Relaxed structures from a DFT study of Pt on Hf's site in HfZrO4 (Pc)

They can include metastable forms and reference structures, such as a clean host or a free molecule. Learned potentials proposed many of the starting structures, and made any amorphous part.

A periodic cell (Hf23O96PtZr24, charge -3, net moment 1 μB), relaxed in HSE06:
144
Lattice="-5.2731 -10.1022 5.0861 -5.25 5.0511 -10.1482 5.2808 -5.0511 -10.1641" pbc="T T T"
Zr -0.122 -1.091 -17.84
O -1.381 -4.86 -16.488
O -1.364 0.216 -16.477
O -0.7 -2.179 -15.951
Hf -2.423 -6.207 -15.211
Hf 0.194 -3.854 -15.246
Hf -2.414 -1.164 -15.229
O -3.828 -5.241 -13.955
O -1.176 0.188 -13.958
O -1.181 -4.847 -13.95
O -3.803 -0.172 -13.949
O -1.92 -7.238 -13.427
O -4.554 -2.878 -13.404
O 0.702 -2.866 -13.433
O -1.925 -2.173 -13.411
O -4.54 -7.946 -13.001
Zr -2.834 -8.942 -12.69
Zr -5.427 -6.269 -12.657
Zr -0.162 -6.245 -12.688
Zr -2.789 -3.871 -12.682
Zr 2.459 -3.875 -12.704
Zr -0.144 -1.171 -12.697
Zr -2.787 1.205 -12.656
O 3.618 -5.095 -11.539
O -4.032 -10.311 -11.358
O -1.398 -9.919 -11.414
O -4.039 -5.245 -11.394
O 1.123 -5.204 -11.423
O -1.446 -4.871 -11.409
O -4.046 -0.2 -11.402
O -1.398 0.173 -11.425
O -0.704 -7.234 -10.859
O -3.346 -2.862 -10.868
O 1.928 -2.866 -10.877
O -5.971 -2.209 -10.876
O -0.715 -2.191 -10.89
O -5.968 -7.193 -10.762
O -3.287 2.102 -10.785
O -3.267 -7.977 -10.692
Hf 0.159 -3.872 -10.156
Hf -2.448 -1.173 -10.155
Hf -2.441 -11.268 -10.15
Hf -5.064 -8.907 -10.146
Hf 0.185 -8.935 -10.149
Hf 2.782 -6.252 -10.098
Hf -2.45 -6.237 -10.128
Hf -5.091 -3.888 -10.141
Hf -5.076 1.176 -10.111
O -3.823 -10.294 -8.857
O -1.177 -9.938 -8.879
O 1.368 -5.252 -8.896
O -3.835 -5.241 -8.869
O -6.465 -4.879 -8.875
O -1.215 -4.863 -8.879
O -3.811 -0.209 -8.866
O -6.432 0.143 -8.864
O -1.187 0.164 -8.906
O 3.924 -4.93 -8.848
O 3.373 -7.296 -8.358
O 0.715 -2.878 -8.356
O -7.119 -2.218 -8.361
O -1.912 -2.193 -8.359
O -1.912 -12.295 -8.343
O -4.581 -7.936 -8.282
O 0.709 -7.899 -8.345
O -7.213 -7.21 -8.294
O -1.92 -7.205 -8.291
O -4.535 -2.886 -8.338
O -4.563 2.157 -8.304
Zr 2.52 -3.895 -7.663
Zr -0.15 -11.335 -7.583
Zr -2.786 -8.911 -7.611
Zr 2.493 -8.919 -7.599
Zr -5.425 -6.223 -7.593
Zr -0.145 -6.222 -7.601
Zr -8.079 -3.867 -7.581
Zr -2.777 -3.872 -7.606
Zr -5.397 -1.2 -7.593
Zr -0.142 -1.19 -7.627
Zr -2.79 1.192 -7.61
O -9.122 -5.489 -6.375
O -1.404 0.17 -6.368
O -4.044 -10.283 -6.33
O 1.222 -10.256 -6.347
O -1.422 -9.84 -6.337
O -4.013 -5.239 -6.327
O 1.254 -5.228 -6.342
O -1.387 -4.851 -6.328
O -6.61 -4.822 -6.323
O -4.03 -0.174 -6.33
Pt 0.155 -13.946 -5.941
O -8.454 -2.766 -5.897
O -0.743 -12.119 -5.785
O -3.338 -7.905 -5.782
O 1.92 -7.899 -5.784
O -5.971 -7.237 -5.795
O -0.689 -7.214 -5.774
O -3.328 -2.855 -5.811
O 1.934 -2.86 -5.777
O -0.698 -2.19 -5.815
O -3.334 2.18 -5.771
O -5.905 -2.145 -5.749
Hf -2.451 -11.271 -5.066
Hf -5.086 -8.917 -5.073
Hf 0.168 -8.931 -5.079
Hf -2.435 -6.222 -5.069
Hf -5.073 -3.87 -5.066
Hf 0.209 -3.856 -5.06
Hf -2.438 -1.168 -5.076
Hf -7.707 -6.218 -5.034
O -3.854 -10.277 -3.809
O -1.217 -9.9 -3.817
O -3.801 -5.216 -3.8
O -6.43 -4.891 -3.806
O -1.176 -4.875 -3.799
O -3.836 -0.195 -3.807
O -1.2 0.209 -3.844
O -9.018 -5.355 -3.679
O -4.548 -7.913 -3.293
O -1.92 -7.229 -3.28
O -1.913 -2.215 -3.32
O -1.967 -12.241 -3.221
O -7.148 -7.276 -3.245
O -4.559 -2.875 -3.247
O 0.706 -2.859 -3.248
Zr -2.779 -8.927 -2.561
Zr -5.417 -6.239 -2.522
Zr -0.162 -6.239 -2.524
Zr -2.777 -3.863 -2.518
Zr -0.183 -1.147 -2.493
O -4.042 -10.291 -1.277
O -1.428 -9.911 -1.251
O -4.065 -5.242 -1.248
O -1.442 -4.901 -1.244
O -3.345 -7.899 -0.821
O -6.01 -7.25 -0.749
O -3.374 -2.865 -0.736
O -0.717 -2.232 -0.711
Hf -2.475 -11.272 0.024
Hf -5.079 -8.915 -0.027
Hf -2.481 -6.265 0.04
O -3.877 -10.235 1.249
O -3.795 -5.159 1.265
O -4.439 -7.74 1.559

A periodic cell (Hf23O96PtZr24, charge -3, net moment 1 μB), relaxed in HSE06:
144
Lattice="-5.2731 -10.1022 5.0861 -5.25 5.0511 -10.1482 5.2808 -5.0511 -10.1641" pbc="T T T"
Zr -0.127 -1.102 -17.845
O -1.406 -4.868 -16.482
O -1.37 0.211 -16.474
O -0.692 -2.183 -15.943
Hf -2.458 -6.232 -15.22
Hf 0.221 -3.852 -15.209
Hf -2.407 -1.169 -15.232
O -3.799 -0.177 -13.95
O -1.171 0.19 -13.963
O -3.789 -5.177 -13.937
O -1.156 -4.858 -13.946
O -1.942 -7.239 -13.435
O -4.547 -2.863 -13.406
O 0.735 -2.848 -13.403
O -1.912 -2.172 -13.425
O -4.554 -7.994 -12.934
Zr -2.768 -8.967 -12.697
Zr -0.124 -6.211 -12.687
Zr -2.762 -3.848 -12.668
Zr -0.131 -1.171 -12.704
Zr -2.782 1.203 -12.667
Zr -5.424 -6.195 -12.634
Zr 2.585 -3.774 -12.592
O 3.703 -5.087 -11.544
O -4.034 -10.306 -11.385
O -1.371 -9.91 -11.444
O -4.027 -5.233 -11.386
O 1.158 -5.194 -11.4
O -1.431 -4.873 -11.404
O -4.029 -0.202 -11.403
O -1.387 0.182 -11.424
O -0.697 -7.226 -10.868
O -3.346 -2.857 -10.858
O -5.959 -2.2 -10.871
O -0.734 -2.196 -10.898
O -5.949 -7.18 -10.763
O 1.859 -2.856 -10.788
O -3.299 2.122 -10.809
O -3.259 -7.976 -10.721
Hf -2.458 -11.264 -10.216
Hf -5.059 -8.908 -10.157
Hf 0.207 -8.915 -10.177
Hf -2.443 -1.166 -10.153
Hf -2.449 -6.243 -10.127
Hf 2.815 -6.213 -10.135
Hf -5.084 -3.876 -10.12
Hf 0.139 -3.88 -10.142
Hf -5.07 1.172 -10.119
O -3.82 -10.281 -8.883
O -1.195 -9.9 -8.916
O 1.36 -5.271 -8.885
O -3.83 -5.236 -8.866
O -6.458 -4.879 -8.875
O -1.226 -4.875 -8.867
O -3.817 -0.205 -8.863
O -6.441 0.155 -8.868
O -1.181 0.165 -8.905
O 3.916 -4.913 -8.84
O -1.93 -12.29 -8.544
O 3.361 -7.287 -8.351
O -7.15 -2.205 -8.359
O -1.92 -2.193 -8.363
O -4.562 -7.937 -8.29
O 0.702 -7.926 -8.346
O -7.202 -7.216 -8.306
O -1.921 -7.216 -8.295
O -4.547 -2.882 -8.323
O 0.682 -2.905 -8.313
O -4.566 2.166 -8.327
Zr -0.171 -11.288 -7.701
Zr -2.783 -8.926 -7.616
Zr 2.494 -8.922 -7.61
Zr -5.422 -6.228 -7.594
Zr -0.148 -6.237 -7.604
Zr -8.101 -3.891 -7.568
Zr -2.777 -3.868 -7.594
Zr 2.475 -3.92 -7.635
Zr -5.42 -1.192 -7.582
Zr -0.15 -1.195 -7.624
Zr -2.794 1.201 -7.617
O 1.19 -10.279 -6.362
O -9.125 -5.411 -6.44
O -1.412 0.178 -6.356
O -1.053 -12.503 -6.324
O -4.021 -10.296 -6.348
O -1.386 -9.928 -6.335
O -4.013 -5.242 -6.328
O 1.241 -5.234 -6.332
O -1.393 -4.863 -6.324
O -6.61 -4.815 -6.327
O -4.049 -0.178 -6.311
O -8.589 -2.775 -5.9
O -3.328 -7.922 -5.789
O 1.918 -7.903 -5.798
O -5.972 -7.235 -5.799
O -0.7 -7.242 -5.783
O 1.934 -2.868 -5.76
O -3.339 -2.842 -5.804
O -5.963 -2.168 -5.765
O -0.703 -2.19 -5.815
O -3.351 2.194 -5.83
Hf -2.405 -11.302 -5.06
Hf -5.084 -8.927 -5.091
Hf 0.19 -8.933 -5.079
Hf -7.752 -6.186 -5.08
Hf -2.436 -6.23 -5.069
Hf -5.072 -3.865 -5.075
Hf 0.198 -3.847 -5.051
Hf -2.44 -1.149 -5.039
Pt 0.043 -12.895 -4.701
O -3.84 -10.301 -3.842
O -1.225 -9.881 -3.812
O -3.806 -5.214 -3.813
O -6.439 -4.883 -3.821
O -1.176 -4.888 -3.806
O -3.782 -0.146 -3.77
O -1.15 0.188 -3.827
O -9.026 -5.33 -3.703
O -4.543 -7.927 -3.305
O -7.158 -7.264 -3.259
O -1.928 -7.224 -3.264
O -4.566 -2.859 -3.259
O -1.909 -2.23 -3.319
O -2 -12.238 -3.165
O 0.702 -2.872 -3.238
Zr -2.796 -8.927 -2.565
Zr -5.412 -6.245 -2.553
Zr -0.15 -6.235 -2.53
Zr -2.772 -3.858 -2.527
Zr -0.145 -1.134 -2.457
O -4.046 -10.285 -1.298
O -1.419 -9.902 -1.259
O -4.05 -5.237 -1.27
O -1.422 -4.887 -1.253
O -3.347 -7.903 -0.784
O -5.981 -7.24 -0.78
O -3.363 -2.853 -0.742
O -0.713 -2.234 -0.694
Hf -2.464 -11.275 0.019
Hf -5.093 -8.925 -0.025
Hf -2.454 -6.257 0.016
O -3.845 -10.244 1.214
O -3.811 -5.198 1.242
O -4.519 -7.861 1.691

A periodic cell (Hf23O96PtZr24, charge -6), relaxed in HSE06:
144
Lattice="-5.2731 -10.1022 5.0861 -5.25 5.0511 -10.1482 5.2808 -5.0511 -10.1641" pbc="T T T"
Zr -0.153 -1.157 -17.801
O -1.384 0.203 -16.472
O -1.321 -4.694 -16.423
O -0.667 -2.131 -15.86
Pt -4.104 -8.186 -15.28
Hf 0.201 -3.88 -15.228
Hf -2.412 -1.173 -15.213
Hf -2.44 -6.275 -15.146
O -3.803 -0.141 -13.976
O -1.169 0.189 -13.958
O -3.837 -5.192 -13.914
O -1.2 -4.824 -13.896
O -4.519 -2.825 -13.45
O 0.7 -2.874 -13.392
O -1.952 -2.154 -13.36
O -1.948 -7.161 -13.197
O -4.667 -8.024 -12.872
Zr -2.887 -8.949 -12.789
Zr -0.173 -6.247 -12.673
Zr 2.504 -3.872 -12.671
Zr -0.147 -1.181 -12.706
Zr -5.427 -6.233 -12.596
Zr -2.817 -3.874 -12.63
Zr -2.799 1.209 -12.64
O 3.721 -5.046 -11.545
O -4.025 -10.313 -11.371
O -1.402 -9.909 -11.443
O -4.074 -5.22 -11.354
O 1.164 -5.212 -11.419
O -1.435 -4.848 -11.373
O -4.056 -0.2 -11.429
O -1.404 0.185 -11.42
O -5.971 -2.212 -11.126
O 1.904 -2.87 -10.863
O -0.716 -2.193 -10.876
O -6.004 -7.216 -10.776
O -0.666 -7.195 -10.771
O -3.392 -2.851 -10.787
O -3.327 2.116 -10.769
O -3.271 -7.963 -10.668
Hf -2.45 -11.262 -10.178
Hf -5.061 -8.908 -10.184
Hf 0.192 -8.938 -10.166
Hf 0.164 -3.884 -10.159
Hf -2.456 -1.171 -10.155
Hf -2.468 -6.221 -10.119
Hf 2.848 -6.224 -10.135
Hf -5.075 1.141 -10.084
Hf -5.236 -3.742 -9.983
O -6.884 -2.687 -8.965
O -3.83 -10.304 -8.874
O -1.197 -9.923 -8.891
O 1.389 -5.264 -8.906
O -6.34 -5.11 -8.917
O -1.186 -4.864 -8.865
O -3.784 -0.189 -8.919
O -6.472 0.016 -8.853
O -1.166 0.154 -8.909
O -3.781 -5.195 -8.838
O 3.925 -4.965 -8.828
O -1.939 -12.291 -8.381
O 3.357 -7.355 -8.362
O 0.716 -2.884 -8.353
O -1.912 -2.186 -8.351
O -4.581 -7.949 -8.303
O 0.699 -7.95 -8.333
O -7.226 -7.262 -8.278
O -1.935 -7.195 -8.266
O -4.627 2.069 -8.255
O -4.535 -2.877 -8.161
Zr 2.53 -3.904 -7.669
Zr -0.164 -11.319 -7.559
Zr 2.482 -8.997 -7.591
Zr -2.793 -8.926 -7.634
Zr -5.386 -6.253 -7.571
Zr -0.124 -6.245 -7.628
Zr -2.751 -3.868 -7.587
Zr -0.135 -1.187 -7.642
Zr -2.819 1.163 -7.626
Zr -8.154 -3.742 -7.424
Zr -5.643 -1.309 -7.434
O -7.585 -1.777 -6.972
O -9.089 -5.495 -6.499
O 1.251 -5.226 -6.36
O -1.409 0.176 -6.367
O -4.056 -10.285 -6.346
O 1.134 -10.173 -6.334
O -1.456 -9.844 -6.326
O -3.985 -5.259 -6.315
O -1.361 -4.851 -6.338
O -6.55 -4.724 -6.348
O -4.048 -0.242 -6.345
O -0.807 -12.251 -5.913
O -3.368 -7.894 -5.82
O 1.921 -7.869 -5.802
O -6.014 -7.218 -5.782
O -0.695 -7.205 -5.793
O 1.924 -2.856 -5.797
O -0.705 -2.182 -5.827
O -3.344 2.166 -5.782
O -3.284 -2.91 -5.725
O -5.793 -2.069 -5.384
Hf -2.409 -11.309 -5.081
Hf -5.098 -8.913 -5.091
Hf 0.166 -8.895 -5.06
Hf -2.443 -6.216 -5.103
Hf -7.766 -6.129 -5.075
Hf 0.212 -3.843 -5.09
Hf -2.458 -1.166 -5.08
Hf -5.047 -3.898 -5.014
O -3.838 -10.275 -3.833
O -1.198 -9.917 -3.808
O -3.805 -5.231 -3.8
O -6.442 -4.924 -3.809
O -1.2 -4.851 -3.83
O -3.821 -0.181 -3.798
O -1.189 0.196 -3.849
O -9.097 -5.543 -3.647
O -1.928 -7.246 -3.359
O -4.559 -7.917 -3.329
O 0.684 -2.854 -3.27
O -1.937 -2.197 -3.302
O -1.959 -12.25 -3.246
O -7.166 -7.302 -3.237
O -4.577 -2.927 -3.136
Zr -2.788 -8.924 -2.577
Zr -0.152 -6.202 -2.604
Zr -5.44 -6.264 -2.519
Zr -2.782 -3.845 -2.511
Zr -0.156 -1.131 -2.482
O -4.065 -10.288 -1.301
O -4.061 -5.237 -1.277
O -1.422 -4.877 -1.253
O -1.485 -9.909 -1.241
O -3.433 -7.863 -0.891
O -6.011 -7.241 -0.726
O -3.345 -2.872 -0.701
O -0.702 -2.239 -0.703
Hf -5.079 -8.937 -0.024
Hf -2.438 -6.291 -0.048
Hf -2.477 -11.272 0.061
O -3.846 -10.198 1.212
O -3.804 -5.241 1.229
O -4.533 -7.839 1.694
